Relaxed surfaces of Rb16B8O21 (P1)

Miller indices refer to the conventional cell with roughly a = 12.0 Å, b = 9.6 Å, c = 7.3 Å, alpha = 89.1°, beta = 108.2°, gamma = 93.8°. A slab's termination, or an adsorbate's site, needn't be the most stable one. Unless it was free, the lattice is the bulk crystal's, which may come from another functional.

A (010) slab (16 B, 42 O and 32 Rb atoms), relaxed in r2SCAN with the first 45 atoms held:
90
Lattice="7.3577 0 0 -3.5014 11.1094 0 0 0 34.5683" pbc="T T F"
Rb -1.081 9.632 12.83
Rb 1.131 1.804 12.94
O -0.975 3.516 13.441
Rb 3.554 4.196 13.813
O 0.717 5.141 13.926
O 0.604 7.55 13.995
B -0.543 4.531 14.24
O 3.378 0.823 14.44
B 1.172 6.419 14.484
Rb 4.823 7.219 14.471
O 3.881 10.466 14.63
O -1.195 4.948 15.372
O 2.149 6.363 15.438
B 2.729 1.327 15.539
B -2.451 10.488 15.527
Rb 1.224 9.775 15.594
Rb 5.947 1.773 15.738
O 1.516 0.699 15.971
O -1.833 9.395 16.054
O 3.138 2.438 16.21
Rb 1.039 4.023 16.895
Rb -0.231 7.278 17.111
Rb 4.453 4.557 17.458
Rb 3.229 7.77 17.688
O 1.231 9.446 18.4
O 5.987 2.48 18.46
O 6.349 0.087 18.71
Rb -1.634 9.956 18.798
B 6.601 1.426 18.99
Rb 3.002 2.002 19.014
B 1.619 10.517 19.125
O 2.082 5.441 19.154
O -1.904 6.891 19.23
O 0.268 1.792 19.915
B 3.052 5.382 20.115
Rb -0.529 4.669 20.166
O 1.006 10.998 20.237
B 4.787 7.277 20.368
O 0.999 0.732 20.639
O 3.599 4.248 20.629
O 3.524 6.658 20.653
Rb 0.711 7.7 20.794
O -2.146 8.263 21.201
Rb 5.247 2.263 21.754
Rb 3.14 9.987 21.887
Rb 4.615 3.718 8.034
Rb 2.621 6.727 8.34
O 0.854 8.448 9.026
O 5.502 1.466 9.092
O 2.191 4.235 9.266
O 2.5 10.186 9.264
Rb -1.853 8.739 9.372
B 6.201 0.423 9.532
Rb 2.616 1.136 9.456
O 5.178 5.758 9.749
B 1.24 9.561 9.672
O -0.075 0.797 10.396
Rb -0.362 3.618 10.499
B 2.774 4.259 10.502
O 0.605 10.12 10.738
B 4.438 6.183 10.824
O -2.736 10.85 10.997
O 3.164 5.551 11.051
O 2.954 3.166 11.278
Rb 0.307 6.71 11.377
O 4.781 7.221 11.634
Rb 4.882 1.411 12.227
Rb 2.807 9.119 12.356
Rb 1.549 2.77 22.431
Rb -0.723 10.429 22.41
O -0.579 4.483 22.984
Rb 4.005 5.256 23.291
O 1.277 8.551 23.373
O 1.052 6.155 23.509
B -0.231 5.554 23.764
O 3.86 1.523 23.921
B 1.437 7.431 24.113
O 0.244 0.154 24.311
Rb 4.489 8.359 24.329
O -0.973 6.036 24.803
B 3.148 2.169 24.899
B 1.404 0.294 25.025
O 1.847 1.663 25.246
Rb 6.215 2.798 25.169
Rb 1.546 10.528 25.275
O 2.001 7.408 25.357
O 3.552 3.331 25.46
O -1.349 10.368 25.5
Rb 1.629 4.866 26.215
Rb -0.42 8.041 26.539

A (010) slab (16 B, 42 O and 32 Rb atoms), relaxed in r2SCAN with the first 45 atoms held:
90
Lattice="7.3577 0 0 -3.5014 11.1094 0 0 0 34.4642" pbc="T T F"
Rb 4.101 3.597 12.578
Rb 2.876 6.809 12.807
O 0.879 8.485 13.52
O 5.635 1.519 13.58
O 2.495 10.236 13.829
Rb -1.987 8.996 13.918
B 6.249 0.466 14.11
Rb 2.65 1.042 14.134
B 1.266 9.557 14.244
O 1.73 4.48 14.274
O 5.101 5.931 14.35
O -0.084 0.832 15.035
B 2.7 4.421 15.235
Rb -0.881 3.709 15.286
O 0.654 10.038 15.357
B 4.434 6.317 15.488
O 3.247 3.287 15.749
O 3.171 5.697 15.773
O -2.855 10.881 15.759
Rb 0.358 6.739 15.913
O 4.859 7.302 16.32
Rb 4.895 1.302 16.873
Rb 2.788 9.026 17.006
Rb -1.081 9.632 17.458
Rb 1.131 1.804 17.568
O -0.975 3.516 18.069
Rb 3.554 4.196 18.441
O 0.717 5.141 18.554
O 0.604 7.55 18.622
B -0.543 4.531 18.868
O 3.378 0.823 19.067
B 1.172 6.419 19.112
Rb 4.823 7.219 19.099
O 3.881 10.466 19.257
O -1.195 4.948 20
O 2.149 6.363 20.066
B 2.729 1.327 20.166
Rb 1.224 9.775 20.221
B -2.451 10.488 20.155
Rb 5.947 1.773 20.366
O 1.516 0.699 20.599
O -1.833 9.395 20.682
O 3.138 2.438 20.837
Rb 1.039 4.023 21.522
Rb -0.231 7.278 21.738
Rb -0.812 8.789 8.003
Rb 0.564 0.852 8.235
O 6.015 2.578 8.722
Rb 3.304 3.083 9.138
O 0.396 4.155 9.22
O 0.082 6.566 9.187
O 4.063 9.425 9.18
Rb 4.456 6.411 9.325
B -0.928 3.639 9.451
B 0.811 5.494 9.601
O -0.318 10.806 9.668
O 1.928 5.566 10.394
Rb 1.572 8.591 10.444
B -2.751 9.444 10.438
O 5.709 4.169 10.496
B 2.403 0.26 10.64
Rb 5.508 0.763 10.895
O -2.343 10.738 10.974
O 4.711 8.353 11.233
O 2.693 1.435 11.274
Rb 0.644 3.142 12.049
Rb -0.663 6.495 12.138
Rb 4.495 4.536 22.139
Rb 3.207 7.777 22.345
O 6.001 2.314 23.091
O 1.21 9.528 23.052
Rb 3.062 1.876 23.442
Rb -1.63 9.944 23.57
B 6.673 1.357 23.734
O 2.935 11.095 23.658
O 1.828 5.465 23.807
O -1.894 6.736 23.813
B 1.619 10.493 23.912
O 0.403 1.842 24.51
B 2.923 5.378 24.629
B 4.763 7.161 24.928
O 3.573 4.238 24.989
Rb -0.776 4.379 24.983
O 0.983 10.897 25.036
O 3.43 6.659 25.108
Rb 0.597 7.778 25.267
O 1.155 0.913 25.382
O -2.14 8.114 25.768
Rb 3.488 10.036 26.393
Rb 3.406 1.949 26.54

A (10-1) slab (16 B, 42 O and 32 Rb atoms), relaxed in r2SCAN with the first 36 atoms held:
90
Lattice="9.5627 0 0 -0.9867 11.6062 0 0 0 29.6906" pbc="T T F"
O 1.229 4.75 12.414
B 2.218 11.431 12.469
B 1.623 6.038 12.583
Rb 5.751 11.168 12.703
O 6.202 7.638 12.85
O 2.085 0.408 13.007
O 3.012 10.56 13.147
O 5.823 3.515 13.29
O 7.797 2.129 13.422
O 2.602 6.469 13.434
Rb 3.065 2.963 13.567
B 7.187 8.071 13.692
O 7.604 9.356 13.839
B 6.665 2.678 13.933
Rb 0.82 8.816 14.227
O 7.867 7.049 14.488
Rb 0.008 0.231 14.738
Rb 5.02 5.654 14.736
Rb -0.149 3.879 15.041
Rb 4.514 9.055 14.952
O 6.366 2.373 15.334
Rb 3.566 0.401 15.652
O 5.358 11.579 15.724
B 7.693 6.823 15.895
B 6.789 1.204 15.957
Rb 1.825 6.391 16.299
O 2.274 3.037 16.366
O 8.635 6.088 16.54
O 6.547 7.296 16.488
O 0.486 10.292 16.74
O 2.542 9.03 16.834
O 7.783 1.247 16.982
O 8.423 2.536 17.311
B 3.207 3.404 17.289
B 1.399 9.528 17.403
O 3.643 4.673 17.515
Rb 4.272 6.947 7.98
Rb 8.907 0.802 8.086
O 5.203 11.543 8.443
Rb 2.534 10.384 8.598
O 8.262 3.615 9.012
O 5.167 9.156 8.972
B 7.32 4.446 9.053
B 5.608 10.441 9.066
O 6.367 5.262 9.183
Rb 1.514 4.114 9.361
O 1.855 0.917 9.514
O 0.674 8.167 9.629
O 2.493 6.583 9.911
Rb 7.447 7.858 10.092
O 6.71 10.504 10.061
B 1.377 7.264 10.344
B 2.825 1.253 10.403
Rb 5.91 1.882 10.424
O 8.157 0.234 10.503
O 3.242 2.508 10.697
O 3.518 0.142 11.096
Rb -0.209 10.281 11.165
Rb 4.3 5.015 11.368
Rb 3.845 8.502 11.55
Rb 0.192 2.112 11.595
O 0.968 7.04 11.725
Rb 8.003 5.285 12.325
Rb 7.264 9.948 17.092
Rb 6.366 4.285 17.588
O 3.778 2.349 18.132
Rb 0.91 0.898 18.308
Rb 4.536 7.272 18.257
Rb 0.43 4.411 18.527
O 1.218 9.272 18.804
Rb 3.892 10.758 18.757
O 1.546 6.913 19.15
Rb 8.431 7.68 19.237
B 1.96 8.166 19.443
B 3.35 2.152 19.518
O 6.468 10.332 19.721
Rb 6.887 1.5 19.786
O 2.262 2.884 19.93
O 3.999 1.218 20.236
O 2.982 8.5 20.274
Rb 3.244 5.298 20.555
O 6.11 5.905 20.553
B 7.573 10.528 20.579
O 9.137 0.191 20.675
B 7.02 5.05 20.726
O 7.94 4.195 20.799
O 8.062 9.463 21.3
Rb 1.051 10.536 21.324
Rb 5.494 8.668 21.649
Rb 0.433 2.348 21.802

A (11-1) slab (16 B, 42 O and 32 Rb atoms), relaxed in r2SCAN with the first 37 atoms held:
90
Lattice="12.2787 0 0 1.3297 11.5719 0 0 0 27.0353" pbc="T T F"
O 1.103 2.526 11.663
O 7.867 8.328 11.658
Rb 5.772 0.173 11.801
Rb 12.562 6.025 11.784
B 8.685 7.145 11.946
B 1.584 1.262 11.988
O 0.87 0.147 12.112
O 3.908 2.191 12.098
Rb 6.241 3.66 12.06
Rb 9.839 3.806 12.076
O 8.038 5.962 12.095
O 10.032 7.339 12.061
Rb 12.902 9.441 12.085
Rb 4.221 9.639 12.181
O 2.973 1.061 12.257
O 8.268 1.508 12.302
O 2.806 7.252 12.266
Rb 5.722 6.932 13.42
Rb 2.881 4.383 13.455
Rb 10.961 1.064 13.621
Rb 9.487 9.908 13.616
O 10.815 3.835 14.816
O 5.735 3.853 14.761
O 12.391 9.642 14.755
Rb 4.008 1.567 14.903
Rb 7.559 1.588 14.917
O 12.866 5.124 14.895
Rb 11.03 7.213 14.856
Rb 2.246 7.451 14.928
O 5.138 9.583 14.937
O 7.138 10.957 14.861
B 12.156 3.97 15.022
B 6.486 9.778 15.042
Rb 8.273 5.178 15.077
Rb 2.622 10.917 15.245
O 0.616 2.758 15.399
O 7.298 8.603 15.354
Rb 1.229 5.117 8.239
Rb 7.905 11.027 8.383
O 1.323 2.208 9.294
Rb 9.841 5.604 9.347
O 12.652 7.414 9.317
O 8.049 8.188 9.264
Rb 3.847 11.071 9.28
O 6.255 1.957 9.408
Rb 11.337 0.505 9.459
Rb 6.391 5.985 9.527
B 7.553 2.306 9.632
Rb 3.878 3.233 9.638
O 8.077 3.547 9.649
B 1.603 7.963 9.563
O 1.909 9.279 9.573
Rb 10.545 9.042 9.822
O 8.448 1.15 9.915
O 2.643 6.968 9.866
O 12.061 3.86 10.178
B 0.708 2.881 10.303
B 7.403 8.72 10.345
O 6.387 9.634 10.273
O 4.208 5.661 11.111
B 3.257 6.635 11.119
B 8.778 0.781 11.263
O 10.927 11.276 11.415
O 4.319 5.609 15.66
B 5.278 4.657 15.754
B 11.931 10.348 15.828
O 10.919 11.245 15.81
B 7.883 8.303 16.624
B 1.031 2.368 16.726
O 8.918 7.412 16.655
O 1.964 1.381 16.814
O 5.97 4.552 17.042
Rb 10.208 2.045 17.145
Rb 4.811 7.929 17.13
O 12.613 10.16 17.093
O 5.701 2.158 17.319
B 6.414 3.257 17.388
Rb 2.283 5.021 17.438
O 12.606 7.763 17.43
B 1.061 8.894 17.377
O 2.399 9.048 17.541
Rb 11.086 5.433 17.639
Rb 6.067 11.363 17.641
O 8.699 4.237 17.747
O 0.434 2.98 17.789
O 7.754 3.1 17.848
O 7.356 8.871 17.751
Rb 10.136 9.486 18.091
Rb 0.755 0.08 18.765
Rb 7.421 6.225 18.804

A (-111) slab (16 B, 42 O and 32 Rb atoms), relaxed in r2SCAN with the first 33 atoms held:
90
Lattice="11.8488 0 0 -2.9706 11.2629 0 0 0 27.741" pbc="T T F"
O 10.291 4.376 11.946
O 6.337 5.959 11.925
O 1.905 0.284 12.061
B 2.759 11.132 12.128
B 10.257 5.659 12.386
O 11.434 0.129 12.712
O 4.073 5.732 12.717
Rb 5.845 10.7 12.807
B 5.412 5.497 12.921
B -2.079 11.037 12.937
Rb 1.415 5.169 12.955
Rb 0.227 8.461 13.028
Rb 7.823 2.948 13.141
Rb 8.13 8.032 13.342
Rb 3.816 2.724 13.455
O 2.925 11.134 13.547
O -1.409 6.066 13.678
Rb 3.831 8.287 13.773
Rb -0.46 2.663 13.884
O -1.692 10.171 13.912
O 5.909 4.788 13.968
O 5.959 1.16 14.264
O 6.104 9.048 15.204
Rb 0.603 11.164 15.261
O 1.761 3.577 15.373
Rb 8.152 5.451 15.468
O 1.538 7.733 15.469
O 9.1 2.205 15.621
Rb 8.063 11.148 15.707
Rb 3.847 5.687 15.861
Rb -0.128 5.353 16.138
B 6.572 8.304 16.245
Rb 4.318 10.92 16.164
Rb 9.546 8.665 7.156
O 7.663 10.115 7.979
Rb 5.337 9.347 8.885
Rb 10.204 1.198 9.17
O -1.135 7.972 9.451
O 5.594 6.581 9.738
O 1.163 1.131 9.925
Rb 0.25 3.978 9.905
Rb 0.375 10.524 9.874
Rb 8.18 5.105 9.976
O 7.086 2.623 10.082
Rb 4.718 3.904 10.305
O 7.917 0.369 10.38
B -0.77 7.113 10.441
Rb 8.685 9.605 10.449
B 7.022 1.359 10.543
Rb 3.015 7.484 10.509
O 0.483 6.633 10.674
B 5.943 7 10.979
B 1.554 1.425 11.184
O 5.867 1.074 11.441
O 10.047 6.728 11.392
O 5.993 8.282 11.419
O 2.457 9.933 11.638
O 1.75 2.674 11.685
Rb -1.312 8.653 16.234
B 2.135 2.668 16.297
Rb 6.051 2.877 16.378
O 7.917 8.139 16.467
O 3.428 2.368 16.567
B 1.867 8.13 16.73
B 9.25 2.551 16.925
O 1.093 2.037 17.044
O 5.67 7.592 17.094
O 2.196 9.384 17.091
O 9.289 3.815 17.45
O -1.594 10.977 17.559
O 5.73 5.302 17.801
O 1.91 7.077 17.753
O 9.428 1.453 17.876
B 1.446 0.994 17.996
B 6.105 6.582 18.078
B 8.347 0.859 18.61
O 7.134 1.463 18.563
B 0.736 6.806 18.559
O -0.185 7.795 18.673
Rb 2.968 3.998 18.891
Rb 9.464 6.313 18.896
O 0.581 5.535 19.011
Rb 7.959 9.662 18.98
Rb 0.624 10.443 19.137
O 6.748 6.985 19.193
Rb 4.099 8.683 19.15
O 5.618 10.94 19.212
O 1.741 1.384 19.253
Rb -0.508 2.987 19.304
Rb 7.16 3.915 19.583
